Relaxed crystal structures

Sr2CaF6 (I4/mmm), relaxed in r2SCAN+rVV10:
{"group": "I4/mmm", "cell": {"a": 3.988, "c": 17.032}, "sites": [["Ca", "2a", 0, 0, 0], ["Sr", "4e", 0, 0, 0.3362], ["F", "8g", 0, 0.5, 0.0779], ["F", "4d", 0, 0.5, 0.25]]}

Sr2CdF6 (I4/mmm), relaxed in r2SCAN+rVV10:
{"group": "I4/mmm", "cell": {"a": 3.972, "c": 16.967}, "sites": [["Cd", "2a", 0, 0, 0], ["Sr", "4e", 0, 0, 0.3367], ["F", "8g", 0, 0.5, 0.0771], ["F", "4d", 0, 0.5, 0.25]]}

Sr3Cl2F4 (I4/mmm), relaxed in r2SCAN+rVV10:
{"group": "I4/mmm", "cell": {"a": 4.086, "c": 19.69}, "sites": [["Sr", "2a", 0, 0, 0], ["Sr", "4e", 0, 0, 0.3555], ["Cl", "4e", 0, 0, 0.1988], ["F", "8g", 0, 0.5, 0.0724]]}

Sr2MgF6 (I4/mmm), relaxed in r2SCAN+rVV10:
{"group": "I4/mmm", "cell": {"a": 3.88, "c": 15.59}, "sites": [["Mg", "2a", 0, 0, 0], ["Sr", "4e", 0, 0, 0.3439], ["F", "4c", 0, 0.5, 0], ["F", "4e", 0, 0, 0.1231], ["F", "4d", 0, 0.5, 0.25]]}

Sr3Cl2F4 (I4/mmm), relaxed in r2SCAN:
{"group": "I4/mmm", "cell": {"a": 4.108, "c": 19.813}, "sites": [["Sr", "2a", 0, 0, 0], ["Sr", "4e", 0, 0, 0.3559], ["Cl", "4e", 0, 0, 0.1987], ["F", "8g", 0, 0.5, 0.0722]]}

Sr3Cl2F4 (Amm2), relaxed in r2SCAN+rVV10:
{"group": "Amm2", "cell": {"a": 3.934, "b": 12.059, "c": 6.723}, "sites": [["Sr", "2b", 0.5, 0, 0], ["Sr", "4d", 0, 0.1464, 0.5347], ["F", "2a", 0, 0, 0.286], ["F", "4d", 0, 0.1145, 0.8857], ["F", "2b", 0.5, 0, 0.6106], ["Cl", "4e", 0.5, 0.2083, 0.231]]}

Sr3Cl2F4 (P4/nmm), relaxed in r2SCAN+rVV10:
{"group": "P4/nmm", "origin": 2, "cell": {"a": 4.087, "c": 19.682}, "sites": [["Sr", "2c", 0.25, 0.25, 0.0731], ["Sr", "2c", 0.25, 0.25, 0.7825], ["Sr", "2c", 0.25, 0.25, 0.4289], ["Cl", "2c", 0.25, 0.25, 0.2718], ["Cl", "2c", 0.25, 0.25, 0.6256], ["F", "2a", 0.75, 0.25, 0], ["F", "4f", 0.75, 0.25, 0.1454], ["F", "2b", 0.75, 0.25, 0.5]]}

Sr2CaF6 (P3112), relaxed in r2SCAN+rVV10:
{"group": "P3_112", "cell": {"a": 6.916, "c": 9.806}, "sites": [["Ca", "3a", 0.1089, 0.8911, "1/3"], ["Sr", "3a", 0.444, 0.556, "1/3"], ["Sr", "3a", 0.779, 0.221, "1/3"], ["F", "6c", 0.11, 0.8981, 0.5794], ["F", "6c", 0.4338, 0.5446, 0.5851], ["F", "6c", 0.788, 0.221, 0.5855]]}

Sr2CaF6 (P-3m1), relaxed in r2SCAN+rVV10:
{"group": "P-3m1", "cell": {"a": 4.003, "c": 19.541}, "sites": [["Ca", "2d", "1/3", "2/3", 0.0768], ["Sr", "2c", 0, 0, 0.2402], ["Sr", "2d", "1/3", "2/3", 0.5865], ["F", "2d", "1/3", "2/3", 0.9595], ["F", "2d", "1/3", "2/3", 0.1956], ["F", "2c", 0, 0, 0.113], ["F", "2c", 0, 0, 0.3691], ["F", "2d", "1/3", "2/3", 0.7153], ["F", "2d", "1/3", "2/3", 0.4579]]}
